Relaxed structures from a DFT study of these cases:
- tetrakis(dimethylamido)hafnium adsorbed on W(110), with half a layer of O in threefold hollows (2×1)
- the reaction Hf(NMe2)4 → Hf(NMe2)3* + NMe2* (Hf(NMe2)4 = tetrakis(dimethylamido)hafnium) on W(110), with half a layer of O in threefold hollows (2×1)
- the reaction Hf(NMe2)4 → C8H23HfN4* + H* (by C-H scission, on the surface's metal atoms; Hf(NMe2)4 = tetrakis(dimethylamido)hafnium) on W(110), with half a layer of O in threefold hollows (2×1)

They can include metastable forms and reference structures, such as a clean host or a free molecule. Learned potentials proposed many of the starting structures, and made any amorphous part.

A slab (C8H24HfN4O8W64), relaxed in r2SCAN+rVV10 with the first 32 atoms held:
109
Lattice="10.9511 0 0 -3.6504 10.3248 0 0 0 30" pbc="T T F"
W 0.913 1.291 6
W 3.65 1.291 6
W 6.388 1.291 6
W 9.126 1.291 6
W 0 3.872 6
W 2.738 3.872 6
W 5.476 3.872 6
W 8.213 3.872 6
W -0.913 6.453 6
W 1.825 6.453 6
W 4.563 6.453 6
W 7.301 6.453 6
W -1.825 9.034 6
W 0.913 9.034 6
W 3.65 9.034 6
W 6.388 9.034 6
W 0 0 8.235
W 2.738 0 8.235
W 5.476 0 8.235
W 8.213 0 8.235
W -0.913 2.581 8.235
W 1.825 2.581 8.235
W 4.563 2.581 8.235
W 7.301 2.581 8.235
W -1.825 5.162 8.235
W 0.913 5.162 8.235
W 3.65 5.162 8.235
W 6.388 5.162 8.235
W -2.738 7.744 8.235
W 0 7.744 8.235
W 2.738 7.744 8.235
W 5.476 7.744 8.235
W 1.808 6.476 10.44
W 6.367 9.041 10.449
W 0.891 1.314 10.511
W 3.627 1.306 10.464
W 6.365 1.313 10.5
W 9.116 1.309 10.477
W 0.004 3.875 10.517
W 2.733 3.88 10.466
W 5.474 3.882 10.5
W 8.222 3.871 10.476
W -0.923 6.462 10.495
W 4.556 6.466 10.485
W 7.289 6.467 10.453
W -1.84 9.043 10.493
W 0.889 9.047 10.451
W 3.638 9.045 10.49
W 5.337 0.07 12.641
W 10.816 0.059 12.63
W 9.039 5.232 12.644
W 3.565 5.29 12.616
W 7.284 2.538 12.695
W 1.873 2.6 12.726
W 6.41 5.124 12.697
W 0.931 5.166 12.678
W 0.01 7.726 12.706
W 5.496 7.721 12.701
W 2.636 7.83 12.659
W 8.113 7.819 12.657
W -0.941 10.297 12.699
W 4.548 10.285 12.697
W 4.425 2.631 12.762
W 9.879 2.58 12.89
O 6.774 0.876 13.848
O 5.031 6.085 13.841
O 1.297 0.896 13.943
O 5.962 3.489 13.896
O -0.46 6.079 13.853
O -1.398 8.647 13.861
O 4.066 8.636 13.857
O 0.593 3.598 13.986
N 3.231 2.723 14.839
H 3.008 4.836 15.014
N 9.721 2.267 15.16
H 9.379 0.172 15.332
H 3.642 0.674 15.328
H -1.376 4.384 15.434
H 5.026 1.772 15.525
H 8.026 3.514 15.481
C 3.551 4.011 15.498
H 4.619 4.224 15.456
C 3.939 1.679 15.632
H -3.348 9.509 15.578
H 7.963 1.17 15.663
Hf 0.963 2.258 15.697
C 9.047 1.11 15.782
C 9.084 3.468 15.762
H 1.047 5.341 15.859
H 3.236 3.995 16.547
H -2.01 8.901 16.538
C -2.88 9.571 16.562
H 3.708 1.805 16.698
N 1.164 0.605 16.886
H 9.276 1.075 16.854
H 9.145 3.422 16.855
C 0.863 5.115 16.909
N 0.8 3.683 17.155
H -0.088 5.596 17.178
H 7.358 9.176 17.3
H 1.653 5.594 17.506
C 1.907 0.6 18.134
H -0.864 10.267 18.059
H 2.259 1.598 18.401
C 0.392 3.45 18.529
H 0.184 2.396 18.709
H -0.524 4.015 18.758
H 1.295 0.228 18.969
H 1.157 3.781 19.247

A slab (C8H24HfN4O8W64), relaxed in r2SCAN+rVV10 with the first 32 atoms held:
109
Lattice="10.9511 0 0 -3.6504 10.3248 0 0 0 30" pbc="T T F"
W 0.913 1.291 6
W 3.65 1.291 6
W 6.388 1.291 6
W 9.126 1.291 6
W 0 3.872 6
W 2.738 3.872 6
W 5.476 3.872 6
W 8.213 3.872 6
W -0.913 6.453 6
W 1.825 6.453 6
W 4.563 6.453 6
W 7.301 6.453 6
W -1.825 9.034 6
W 0.913 9.034 6
W 3.65 9.034 6
W 6.388 9.034 6
W 0 0 8.235
W 2.738 0 8.235
W 5.476 0 8.235
W 8.213 0 8.235
W -0.913 2.581 8.235
W 1.825 2.581 8.235
W 4.563 2.581 8.235
W 7.301 2.581 8.235
W -1.825 5.162 8.235
W 0.913 5.162 8.235
W 3.65 5.162 8.235
W 6.388 5.162 8.235
W -2.738 7.744 8.235
W 0 7.744 8.235
W 2.738 7.744 8.235
W 5.476 7.744 8.235
W 9.106 1.295 10.447
W 1.81 6.465 10.447
W 0.903 1.298 10.492
W 3.636 1.307 10.474
W 6.363 1.315 10.507
W -0.01 3.885 10.486
W 2.738 3.869 10.467
W 5.468 3.88 10.514
W 8.187 3.892 10.465
W -0.917 6.467 10.492
W 4.574 6.452 10.5
W 7.287 6.467 10.47
W -1.834 9.045 10.488
W 0.898 9.05 10.455
W 3.639 9.04 10.494
W 6.368 9.04 10.458
W 5.365 0.091 12.647
W 9.92 2.655 12.635
W 3.561 5.265 12.613
W 8.121 7.853 12.643
W 10.84 0.067 12.662
W 1.8 2.541 12.694
W 7.315 2.553 12.689
W 0.948 5.142 12.688
W 9.079 5.253 12.652
W 0.033 7.73 12.7
W 5.486 7.706 12.719
W 2.654 7.828 12.654
W -0.912 10.301 12.698
W 4.575 10.287 12.708
W 4.4 2.63 12.843
W 6.504 5.193 12.837
O 0.396 3.486 13.831
O 1.319 0.896 13.861
O 6.843 0.898 13.854
O -0.445 6.093 13.855
O 4.089 8.645 13.87
O -1.372 8.653 13.853
O 5.993 3.438 13.954
O 4.945 5.968 13.97
N 3.816 2.809 15.122
N 7.258 5.34 15.172
H 8.435 3.574 15.306
H 3.41 0.742 15.431
H 5.139 1.162 15.418
H 2.191 4.165 15.375
H 8.29 7.197 15.379
H 6.511 7.316 15.438
H -1.591 5.075 15.465
H 2.674 6.239 15.46
C 4.15 1.501 15.721
H 1.764 2.473 15.659
C 8.409 4.589 15.705
C 7.369 6.701 15.716
C 2.555 3.22 15.776
Hf 5.282 4.464 15.763
H 7.163 2.096 16.166
H 3.285 7.693 16.243
C 3.078 6.625 16.401
H 4.137 1.578 16.815
H 8.337 4.528 16.797
N 4.27 5.906 16.803
H 7.419 6.669 16.813
H 2.734 3.347 16.853
C 6.879 2.259 17.207
H 2.284 6.542 17.159
N 5.934 3.357 17.346
H 6.436 1.32 17.568
H 7.795 2.432 17.789
H 5.099 7.595 17.767
C 4.855 6.542 17.97
H 5.775 6.041 18.28
C 5.44 3.403 18.711
H 4.643 4.137 18.817
H 4.165 6.527 18.828
H 5.035 2.423 19.006
H 6.238 3.647 19.427

A slab (C8H24HfN4O8W64), relaxed in r2SCAN+rVV10 with the first 32 atoms held:
109
Lattice="10.9511 0 0 -3.6504 10.3248 0 0 0 30" pbc="T T F"
W 0.913 1.291 6
W 3.65 1.291 6
W 6.388 1.291 6
W 9.126 1.291 6
W 0 3.872 6
W 2.738 3.872 6
W 5.476 3.872 6
W 8.213 3.872 6
W -0.913 6.453 6
W 1.825 6.453 6
W 4.563 6.453 6
W 7.301 6.453 6
W -1.825 9.034 6
W 0.913 9.034 6
W 3.65 9.034 6
W 6.388 9.034 6
W 0 0 8.235
W 2.738 0 8.235
W 5.476 0 8.235
W 8.213 0 8.235
W -0.913 2.581 8.235
W 1.825 2.581 8.235
W 4.563 2.581 8.235
W 7.301 2.581 8.235
W -1.825 5.162 8.235
W 0.913 5.162 8.235
W 3.65 5.162 8.235
W 6.388 5.162 8.235
W -2.738 7.744 8.235
W 0 7.744 8.235
W 2.738 7.744 8.235
W 5.476 7.744 8.235
W 9.106 1.297 10.442
W 6.374 9.044 10.447
W 0.9 9.054 10.448
W 0.905 1.296 10.487
W 3.633 1.304 10.455
W 6.374 1.304 10.498
W -0.018 3.889 10.485
W 2.731 3.886 10.469
W 5.45 3.892 10.526
W 8.182 3.887 10.466
W 4.572 6.45 10.526
W -0.907 6.466 10.492
W 1.828 6.458 10.468
W 7.293 6.452 10.484
W -1.831 9.046 10.487
W 3.645 9.042 10.492
W 9.905 2.641 12.615
W 2.643 7.845 12.628
W 8.122 7.863 12.633
W 5.379 0.091 12.65
W 10.863 0.075 12.656
W 1.821 2.542 12.695
W 7.283 2.542 12.704
W 4.442 2.696 12.679
W 0.892 5.127 12.68
W 9.036 5.198 12.748
W 0.022 7.714 12.685
W 5.48 7.699 12.707
W -0.881 10.307 12.703
W 4.591 10.297 12.695
W 3.483 5.199 12.825
W 6.46 5.158 12.825
O 0.377 3.442 13.81
O -1.344 8.672 13.843
O 4.12 8.67 13.845
O 1.335 0.893 13.857
O 6.837 0.883 13.851
O -0.4 6.081 13.896
O 5.914 3.407 14.042
O 5.094 6.106 14.046
N 7.914 5.31 14.565
H 7.483 7.391 14.819
H 8.177 3.246 15.094
N 2.817 5.244 15.172
C 8.007 6.56 15.33
H 3.24 7.328 15.3
H 1.515 6.905 15.386
H 5.402 1.349 15.485
C 8.259 4.242 15.529
Hf 4.832 4.505 15.543
H -1.903 6.844 15.497
H 1.989 3.32 15.599
H 0.833 4.661 15.692
C 2.529 6.599 15.675
C 1.865 4.363 15.884
H 9.295 4.372 15.865
H 3.854 0.876 16.213
H 5.092 7.598 16.164
H 7.495 6.447 16.285
C 4.786 1.441 16.375
H 7.61 4.297 16.413
N 4.52 2.835 16.688
H 2.578 6.615 16.772
H 2.039 4.458 16.96
N 5.438 5.723 17.087
C 5.339 7.176 17.137
H 5.322 0.956 17.204
H 6.288 7.628 17.461
H 2.873 2.398 17.944
H 4.575 7.499 17.858
C 3.845 2.911 17.973
H 3.673 3.946 18.276
H 6.125 4.159 18.324
C 6.046 5.246 18.318
H 7.059 5.661 18.445
H 4.444 2.428 18.759
H 5.465 5.554 19.199

A slab (C8H24HfN4O8W64), relaxed in r2SCAN+rVV10 with the first 32 atoms held:
109
Lattice="10.9511 0 0 -3.6504 10.3248 0 0 0 30" pbc="T T F"
W 0.913 1.291 6
W 3.65 1.291 6
W 6.388 1.291 6
W 9.126 1.291 6
W 0 3.872 6
W 2.738 3.872 6
W 5.476 3.872 6
W 8.213 3.872 6
W -0.913 6.453 6
W 1.825 6.453 6
W 4.563 6.453 6
W 7.301 6.453 6
W -1.825 9.034 6
W 0.913 9.034 6
W 3.65 9.034 6
W 6.388 9.034 6
W 0 0 8.235
W 2.738 0 8.235
W 5.476 0 8.235
W 8.213 0 8.235
W -0.913 2.581 8.235
W 1.825 2.581 8.235
W 4.563 2.581 8.235
W 7.301 2.581 8.235
W -1.825 5.162 8.235
W 0.913 5.162 8.235
W 3.65 5.162 8.235
W 6.388 5.162 8.235
W -2.738 7.744 8.235
W 0 7.744 8.235
W 2.738 7.744 8.235
W 5.476 7.744 8.235
W 9.109 1.313 10.439
W 2.718 3.878 10.449
W 0.906 1.303 10.486
W 3.638 1.303 10.453
W 6.378 1.299 10.497
W -0.012 3.882 10.489
W 5.461 3.88 10.494
W 8.189 3.885 10.451
W -0.935 6.474 10.5
W 1.816 6.471 10.477
W 4.541 6.476 10.511
W 7.278 6.468 10.464
W -1.826 9.043 10.501
W 0.922 9.033 10.476
W 3.655 9.037 10.518
W 6.384 9.042 10.468
W 5.39 0.068 12.644
W 10.867 0.129 12.618
W 3.516 5.22 12.631
W 8.989 5.232 12.642
W 8.234 0.003 12.68
W 1.848 2.557 12.702
W 7.312 2.563 12.706
W 4.464 2.655 12.659
W 9.937 2.668 12.659
W 0.899 5.122 12.695
W 6.361 5.134 12.699
W -0.016 7.698 12.695
W 5.523 7.761 12.727
W -0.891 10.284 12.696
W 8.074 7.79 12.761
W 2.58 7.74 12.893
O 1.381 0.92 13.842
O -0.526 6.035 13.847
O 6.841 0.915 13.853
O 0.418 3.471 13.857
O 5.903 3.483 13.86
O 4.949 6.057 13.942
O -1.338 8.647 13.895
O 4.244 8.76 13.989
N 6.88 7.88 14.841
H 6.66 9.993 15.019
N 2.42 7.434 15.16
H 2.063 5.342 15.337
H 7.29 5.831 15.327
H 2.288 9.553 15.429
H -2.277 6.929 15.529
H 0.732 8.693 15.477
C 7.203 9.168 15.5
H -2.679 9.381 15.457
H 3.94 4.346 15.567
C 7.587 6.836 15.633
H 0.656 6.352 15.671
Hf 4.614 7.419 15.697
C 1.74 6.284 15.786
C 1.791 8.641 15.759
H 8.354 0.178 15.867
H 5.265 3.726 16.538
H 6.891 9.151 16.55
C 4.401 4.405 16.554
H 7.354 6.959 16.699
N 4.806 5.76 16.881
H 1.973 6.25 16.858
H 1.851 8.597 16.852
C 4.519 10.275 16.917
H 7.22 0.432 17.187
N 4.454 8.842 17.158
H 3.678 4.017 17.288
H 8.961 0.426 17.514
H 6.419 5.08 18.056
C 5.546 5.746 18.13
H 5.908 6.74 18.399
C 4.044 8.606 18.532
H 3.838 7.551 18.71
H 3.127 9.168 18.76
H 4.929 5.379 18.963
H 4.808 8.937 19.251

A slab (C8H24HfN4O8W64), relaxed in r2SCAN+rVV10 with the first 32 atoms held:
109
Lattice="10.9511 0 0 -3.6504 10.3248 0 0 0 30" pbc="T T F"
W 0.913 1.291 6
W 3.65 1.291 6
W 6.388 1.291 6
W 9.126 1.291 6
W 0 3.872 6
W 2.738 3.872 6
W 5.476 3.872 6
W 8.213 3.872 6
W -0.913 6.453 6
W 1.825 6.453 6
W 4.563 6.453 6
W 7.301 6.453 6
W -1.825 9.034 6
W 0.913 9.034 6
W 3.65 9.034 6
W 6.388 9.034 6
W 0 0 8.235
W 2.738 0 8.235
W 5.476 0 8.235
W 8.213 0 8.235
W -0.913 2.581 8.235
W 1.825 2.581 8.235
W 4.563 2.581 8.235
W 7.301 2.581 8.235
W -1.825 5.162 8.235
W 0.913 5.162 8.235
W 3.65 5.162 8.235
W 6.388 5.162 8.235
W -2.738 7.744 8.235
W 0 7.744 8.235
W 2.738 7.744 8.235
W 5.476 7.744 8.235
W 3.63 1.302 10.43
W 0.896 9.046 10.435
W 0.884 1.314 10.499
W 6.378 1.298 10.483
W 9.108 1.305 10.485
W -0.024 3.891 10.541
W 2.708 3.895 10.452
W 5.468 3.882 10.485
W 8.226 3.871 10.501
W -0.904 6.446 10.527
W 1.81 6.469 10.458
W 4.563 6.466 10.487
W 7.3 6.454 10.469
W -1.836 9.04 10.482
W 3.642 9.045 10.486
W 6.37 9.046 10.452
W 5.371 0.066 12.631
W 4.437 2.65 12.619
W 3.589 5.256 12.635
W 8.116 7.835 12.639
W 2.651 7.854 12.634
W 10.848 0.067 12.652
W 7.259 2.529 12.696
W 1.837 2.56 12.666
W 6.376 5.121 12.69
W 0.019 7.72 12.685
W 5.498 7.721 12.701
W -0.891 10.305 12.663
W 4.568 10.288 12.708
W 1.045 5.213 12.814
W 8.966 5.203 12.811
W 9.854 2.574 12.913
O 1.387 0.895 13.814
O 6.763 0.856 13.842
O 5.854 3.451 13.843
O -1.341 8.695 13.817
O 0.537 3.475 13.917
O 5.001 6.079 13.862
O 4.09 8.635 13.86
O -0.419 6.093 13.96
H 7.683 7.427 15.061
N 1.633 5.282 15.219
N 9.736 2.379 15.263
N 8.48 5.46 15.283
H 7.613 2.249 15.403
H 2.611 3.402 15.403
H 3.708 4.79 15.39
Hf -0.497 4.496 15.471
H 1.063 7.315 15.45
H -1.553 7.38 15.52
H 7.083 3.882 15.591
H 2.809 7.028 15.566
H 10.742 0.552 15.703
H 0.844 1.954 15.724
C 2.723 4.441 15.726
H 6.411 5.489 15.741
C 8.447 6.878 15.654
H 8.466 0.789 15.83
C 1.82 6.612 15.805
C 8.507 1.884 15.89
C 7.297 4.877 15.94
C -0.161 1.616 15.968
H 8.129 6.996 16.696
H 2.748 4.465 16.822
H 8.477 2.171 16.95
H 1.741 6.558 16.901
H -0.322 1.7 17.048
H 7.442 4.847 17.026
N -0.396 4.552 17.53
H 1.258 3.229 17.639
H -1.972 5.883 17.97
C 0.632 3.85 18.279
C -1.199 5.307 18.47
H 1.292 4.553 18.811
H 0.185 3.191 19.038
H -0.579 6.012 19.044
H 9.261 4.645 19.199

A slab (C8H24HfN4O8W64), relaxed in r2SCAN+rVV10 with the first 32 atoms held:
109
Lattice="10.9511 0 0 -3.6504 10.3248 0 0 0 30" pbc="T T F"
W 0.913 1.291 6
W 3.65 1.291 6
W 6.388 1.291 6
W 9.126 1.291 6
W 0 3.872 6
W 2.738 3.872 6
W 5.476 3.872 6
W 8.213 3.872 6
W -0.913 6.453 6
W 1.825 6.453 6
W 4.563 6.453 6
W 7.301 6.453 6
W -1.825 9.034 6
W 0.913 9.034 6
W 3.65 9.034 6
W 6.388 9.034 6
W 0 0 8.235
W 2.738 0 8.235
W 5.476 0 8.235
W 8.213 0 8.235
W -0.913 2.581 8.235
W 1.825 2.581 8.235
W 4.563 2.581 8.235
W 7.301 2.581 8.235
W -1.825 5.162 8.235
W 0.913 5.162 8.235
W 3.65 5.162 8.235
W 6.388 5.162 8.235
W -2.738 7.744 8.235
W 0 7.744 8.235
W 2.738 7.744 8.235
W 5.476 7.744 8.235
W 3.637 1.31 10.449
W 9.111 1.3 10.446
W 8.193 3.878 10.442
W 0.907 1.302 10.485
W 6.381 1.299 10.492
W -0.008 3.878 10.486
W 2.72 3.885 10.455
W 5.461 3.886 10.497
W -0.93 6.471 10.485
W 1.819 6.467 10.47
W 4.538 6.474 10.526
W 7.27 6.469 10.466
W -1.821 9.047 10.491
W 0.916 9.039 10.467
W 3.659 9.031 10.525
W 6.38 9.034 10.483
W 5.38 0.103 12.627
W 10.859 0.12 12.631
W 4.465 2.673 12.649
W 8.993 5.224 12.616
W 1.854 2.564 12.702
W 7.326 2.556 12.695
W 9.948 2.657 12.654
W 0.907 5.123 12.696
W 6.369 5.125 12.704
W 3.528 5.278 12.679
W -0.022 7.708 12.679
W 8.122 7.78 12.747
W -0.893 10.294 12.685
W 4.566 10.284 12.705
W 5.548 7.742 12.822
W 2.568 7.778 12.83
O 1.393 0.93 13.842
O 6.856 0.928 13.845
O -0.537 6.025 13.811
O 0.419 3.476 13.856
O 5.922 3.467 13.85
O -1.312 8.663 13.896
O 5.004 5.992 14.042
O 4.183 8.695 14.041
N 7.002 7.896 14.567
H 6.583 9.979 14.813
H 7.249 5.831 15.103
N 1.923 7.815 15.169
C 7.103 9.148 15.328
H 2.315 9.906 15.297
H 0.598 9.455 15.391
H 4.544 3.963 15.508
C 7.345 6.829 15.533
Hf 3.946 7.106 15.548
H -2.805 9.426 15.491
H 1.116 5.881 15.585
H -0.053 7.209 15.688
C 1.618 9.166 15.676
C 0.983 6.921 15.877
H 8.384 6.95 15.86
H 4.177 10.206 16.128
H 3.007 3.479 16.251
H 6.59 9.042 16.283
C 3.935 4.052 16.403
H 6.704 6.895 16.422
N 3.657 5.444 16.713
H 1.674 9.181 16.772
H 1.156 7.01 16.954
N 4.531 8.347 17.081
C 4.425 9.8 17.108
H 4.482 3.574 17.229
H 5.371 10.262 17.425
H 3.658 10.131 17.822
H 2.017 4.992 17.972
C 2.982 5.518 17.998
H 2.796 6.552 18.296
H 5.238 6.809 18.341
C 5.139 7.894 18.322
H 6.142 8.329 18.453
H 3.588 5.046 18.785
H 4.545 8.201 19.196

A slab (C8H24HfN4O8W64), relaxed in r2SCAN+rVV10 with the first 32 atoms held:
109
Lattice="10.9511 0 0 -3.6504 10.3248 0 0 0 30" pbc="T T F"
W 0.913 1.291 6
W 3.65 1.291 6
W 6.388 1.291 6
W 9.126 1.291 6
W 0 3.872 6
W 2.738 3.872 6
W 5.476 3.872 6
W 8.213 3.872 6
W -0.913 6.453 6
W 1.825 6.453 6
W 4.563 6.453 6
W 7.301 6.453 6
W -1.825 9.034 6
W 0.913 9.034 6
W 3.65 9.034 6
W 6.388 9.034 6
W 0 0 8.235
W 2.738 0 8.235
W 5.476 0 8.235
W 8.213 0 8.235
W -0.913 2.581 8.235
W 1.825 2.581 8.235
W 4.563 2.581 8.235
W 7.301 2.581 8.235
W -1.825 5.162 8.235
W 0.913 5.162 8.235
W 3.65 5.162 8.235
W 6.388 5.162 8.235
W -2.738 7.744 8.235
W 0 7.744 8.235
W 2.738 7.744 8.235
W 5.476 7.744 8.235
W 9.102 1.299 10.448
W 7.289 6.478 10.442
W 0.906 1.298 10.497
W 3.641 1.313 10.49
W 6.359 1.315 10.51
W -0.005 3.878 10.487
W 2.742 3.869 10.484
W 5.47 3.881 10.511
W 8.199 3.886 10.45
W -0.922 6.467 10.496
W 1.812 6.465 10.451
W 4.556 6.461 10.486
W -1.832 9.041 10.497
W 0.895 9.046 10.462
W 3.635 9.042 10.495
W 6.367 9.049 10.463
W 3.562 5.27 12.625
W 9.038 5.264 12.642
W 5.358 0.088 12.662
W 10.82 0.104 12.655
W 1.794 2.532 12.702
W 7.308 2.565 12.695
W 9.912 2.662 12.652
W 0.938 5.137 12.694
W 6.413 5.16 12.66
W 0.018 7.721 12.709
W 5.454 7.7 12.715
W 2.648 7.842 12.669
W 8.115 7.814 12.67
W -0.915 10.289 12.711
W 4.544 10.305 12.703
W 4.397 2.66 12.927
O 0.392 3.477 13.839
H 6.893 8.677 13.798
O 1.335 0.878 13.875
O 6.823 0.911 13.868
O -0.465 6.054 13.859
O -1.368 8.624 13.88
O 4.09 8.655 13.893
O 6.114 3.583 14.005
O 5.041 5.955 13.999
N 3.932 2.795 15.188
H 2.166 3.962 15.382
H 2.549 6.123 15.383
H 3.737 0.7 15.52
H 5.414 1.292 15.52
H 1.908 2.224 15.599
H 8.721 5.094 15.647
C 4.394 1.533 15.809
H 7.924 2.922 15.779
C 2.602 3.049 15.779
Hf 5.316 4.559 15.755
H 5.654 7.723 15.825
C 6.684 7.431 16.013
N 6.985 6.192 16.067
H 7.433 8.209 16.17
H -1.923 6.716 16.29
C 8.371 5.846 16.358
C 2.797 6.363 16.423
H 2.884 7.459 16.487
C 7.575 2.708 16.792
N 4.023 5.714 16.831
H 4.356 1.622 16.901
H 7.411 1.621 16.853
H 2.707 3.167 16.866
H 1.942 6.057 17.045
N 6.36 3.436 17.104
H 8.42 5.404 17.355
H 8.39 2.956 17.489
C 4.427 6.169 18.148
H 4.516 7.267 18.172
H 5.398 5.76 18.435
C 5.933 3.146 18.458
H 5.867 2.06 18.622
H 4.947 3.567 18.666
H 3.699 5.884 18.923
H 6.638 3.541 19.207
